Relaxed structures from a DFT study of the asymmetric 47° grain boundary (-3 7 -6)/(-3 1 -6) in C11b MoSi2

They can include metastable forms and reference structures, such as a clean host or a free molecule. Learned potentials proposed many of the starting structures, and made any amorphous part.

A form of the boundary (80 Mo and 160 Si atoms), relaxed in r2SCAN:
240
Lattice="10.1059 0 0.0019 -2.0383 9.9152 0.0002 -3.6579 3.5856 32.7808" pbc="T T T"
Si 5.061 1.296 0.204
Si 0.993 4.59 0.205
Mo 7.059 7.904 0.201
Si 9.086 0.558 0.613
Mo 5.048 3.871 0.608
Si 1.006 7.187 0.587
Si 9.102 3.156 1.004
Si 5.031 6.447 1.007
Mo 0.993 9.764 1.002
Si 3.019 2.421 1.415
Mo -1.025 5.735 1.394
Si 5.05 9.042 1.4
Mo 7.071 1.7 1.804
Si 3.037 5.02 1.797
Si -1.048 8.306 1.802
Si 1.019 0.99 2.211
Si 7.056 4.272 2.219
Mo 3.017 7.594 2.176
Mo 1.007 3.557 2.59
Si 7.066 6.871 2.603
Si 3.011 10.165 2.626
Si 5.063 2.844 3.011
Si 0.998 6.143 2.993
Mo 7.055 9.451 3.003
Si 9.083 2.102 3.411
Mo 5.053 5.412 3.393
Si 0.999 8.753 3.352
Mo 3.025 1.402 3.817
Si -1.028 4.703 3.775
Si 5.025 8.008 3.804
Si 7.081 0.669 4.215
Si 3.028 3.968 4.198
Mo -1.033 7.274 4.197
Mo 7.084 3.241 4.607
Si 3.033 6.594 4.592
Si -1.035 9.838 4.639
Si 1.017 2.57 5.016
Mo 2.996 9.145 4.977
Si 7.043 5.827 5.065
Mo 1.012 5.163 5.288
Si 5.059 1.778 5.449
Si 7.041 8.388 5.438
Si 0.962 7.773 5.653
Mo 9.091 1.047 5.808
Si 5.09 4.379 5.815
Mo 5.009 6.927 6.131
Si -0.975 3.699 6.188
Si 1.01 10.285 6.222
Mo 3.011 2.96 6.631
Si -1.053 6.143 6.55
Si 4.915 9.436 6.635
Si 3.055 5.478 6.836
Mo -1.023 8.801 7.01
Si 7.163 2.16 7.107
Si 0.99 1.545 7.351
Mo 7.099 4.736 7.388
Si 1.115 6.498 7.689
Mo 3 10.634 7.782
Si 5.21 3.206 7.974
Si 7.162 9.968 8.112
Mo 3.273 7.797 8.317
Si 1.062 9.19 8.382
Mo -0.916 2.763 8.489
Si 1.207 3.899 8.517
Si 5.358 6.228 8.522
Si 7.404 7.595 8.982
Mo -0.776 6.049 9.169
Si 5.03 9.561 9.24
Si 3.294 2.794 9.255
Si 7.225 2.654 10.038
Si 3.266 5.893 10.026
Si 1.202 7.416 10.009
Mo -0.845 9.178 10.022
Mo 5.256 4.308 10.147
Si -2.785 10.918 10.233
Si 1.123 10.645 10.647
Si -0.786 4.048 10.749
Si 7.283 5.645 10.73
Mo 5.246 7.396 10.744
Mo 1.229 2.445 10.83
Si 3.213 9.014 10.764
Si -0.839 7.146 11.53
Si 5.3 2.216 11.616
Si 3.218 3.882 11.601
Mo 1.203 5.512 11.638
Si 7.247 8.777 11.57
Mo 5.232 10.463 11.628
Mo 1.205 8.629 12.348
Si -0.82 10.267 12.349
Si 5.264 5.322 12.443
Si 3.215 6.954 12.393
Si -0.82 2.047 12.46
Mo 7.278 3.659 12.451
Mo 3.24 1.775 13.165
Si 1.219 3.441 13.168
Si -0.829 5.097 13.191
Mo 7.26 6.752 13.19
Si 5.253 8.396 13.184
Si 3.202 10.053 13.195
Si 7.273 1.6 14.009
Si 5.23 3.237 14.007
Mo 3.223 4.899 14.017
Si 1.198 6.541 13.953
Si -0.836 8.194 13.982
Mo -2.857 9.848 13.986
Mo -0.807 3.032 14.82
Si 7.279 4.692 14.795
Si 5.234 6.34 14.816
Mo 3.212 7.986 14.786
Si 1.205 9.642 14.77
Si -0.838 11.292 14.789
Si 3.238 2.826 15.578
Si 1.19 4.482 15.6
Mo -0.821 6.136 15.593
Si -2.837 7.781 15.569
Si 5.222 9.428 15.598
Mo 3.205 11.089 15.597
Si 7.254 2.621 16.412
Mo 5.237 4.271 16.407
Si 3.223 5.927 16.394
Si 1.186 7.574 16.389
Mo -0.828 9.23 16.376
Si -2.845 10.879 16.371
Mo 1.205 2.412 17.186
Si -0.812 4.072 17.185
Si 7.246 5.72 17.214
Mo 5.231 7.364 17.19
Si 3.219 9.019 17.183
Si 1.172 10.675 17.205
Si 5.247 2.209 17.993
Si 3.205 3.859 18.012
Mo 1.198 5.514 17.997
Si -0.825 7.161 17.967
Si -2.869 8.808 17.988
Mo 5.217 10.468 17.963
Mo 7.266 3.652 18.797
Si 5.246 5.306 18.801
Si 3.212 6.96 18.83
Mo 1.186 8.602 18.766
Si -0.82 10.264 18.776
Si -2.864 11.901 18.774
Si 1.208 3.448 19.588
Si -0.843 5.105 19.598
Mo -2.85 6.749 19.593
Si 5.238 8.404 19.592
Si 3.191 10.06 19.615
Mo 1.169 11.726 19.618
Si -0.855 8.179 20.34
Mo -2.869 9.841 20.332
Si 5.229 11.454 20.323
Si 5.23 3.234 20.434
Mo 3.205 4.872 20.435
Si 1.195 6.546 20.39
Mo 3.206 7.988 21.145
Mo -0.822 3.038 21.154
Si -2.837 4.724 21.213
Si 1.191 9.618 21.181
Si -0.891 11.285 21.167
Si 5.249 6.354 21.253
Si 1.197 4.487 22.019
Mo -0.836 6.105 22.039
Si 5.195 9.453 22.034
Mo 3.181 11.056 21.953
Si 3.287 2.856 22.135
Si -2.873 7.856 22.053
Si 7.195 2.583 22.55
Mo -0.846 9.193 22.636
Si -2.815 10.847 22.745
Mo 5.255 4.323 22.761
Si 3.207 6.084 22.774
Si 1.144 7.608 22.757
Si -0.62 3.94 23.543
Si 1.116 10.707 23.528
Mo 5.185 7.452 23.614
Si -2.994 5.906 23.801
Si -0.949 7.273 24.261
Si 3.202 9.602 24.266
Mo 5.326 10.738 24.294
Si 3.348 4.311 24.401
Mo 1.137 5.704 24.466
Si -2.752 3.533 24.671
Si -0.8 10.294 24.809
Mo 1.41 2.867 25.001
Si 3.295 7.002 25.094
Mo -2.69 8.765 25.395
Si 3.419 11.956 25.431
Si -2.753 11.341 25.676
Mo 5.433 4.7 25.773
Si 1.355 8.022 25.947
Si -0.505 4.065 26.148
Si 5.463 7.357 26.233
Mo 1.399 10.541 26.152
Si 3.4 3.216 26.56
Si 5.385 9.802 26.595
Mo -0.599 6.574 26.652
Si -0.68 9.122 26.968
Mo -4.681 12.454 26.975
Si 3.447 5.728 27.129
Si -2.632 5.113 27.345
Si -0.649 11.723 27.334
Mo 3.398 8.338 27.495
Si -2.634 7.674 27.718
Mo 1.413 4.356 27.806
Si 3.392 10.931 27.767
Si 5.445 3.662 28.144
Si 1.376 6.906 28.191
Mo -2.674 10.26 28.176
Mo 5.443 6.227 28.585
Si 1.382 9.532 28.584
Si -2.671 12.832 28.568
Si -0.616 5.493 28.978
Si 5.438 8.798 29.008
Mo 1.385 12.099 28.966
Si 3.411 4.748 29.431
Mo -0.643 8.088 29.39
Si -4.673 11.398 29.372
Mo -2.645 4.05 29.779
Si 3.412 7.358 29.79
Si -0.653 10.657 29.771
Si 1.399 3.336 30.156
Si -2.656 6.629 30.18
Mo 3.403 9.944 30.193
Mo 1.392 5.907 30.607
Si -2.647 9.229 30.564
Si 3.391 12.511 30.572
Si 5.458 5.194 30.981
Si 1.372 8.481 30.986
Mo -2.661 11.801 30.979
Si -0.64 4.459 31.383
Mo 5.435 7.765 31.389
Si 1.391 11.079 31.368
Mo 3.417 3.737 31.781
Si -0.622 7.053 31.776
Si -4.693 10.344 31.779
Si 3.404 6.314 32.196
Mo -0.639 9.629 32.175
Si -4.676 12.942 32.17
Mo -2.649 5.597 32.582
Si 3.417 8.911 32.578
Si -0.651 12.205 32.579
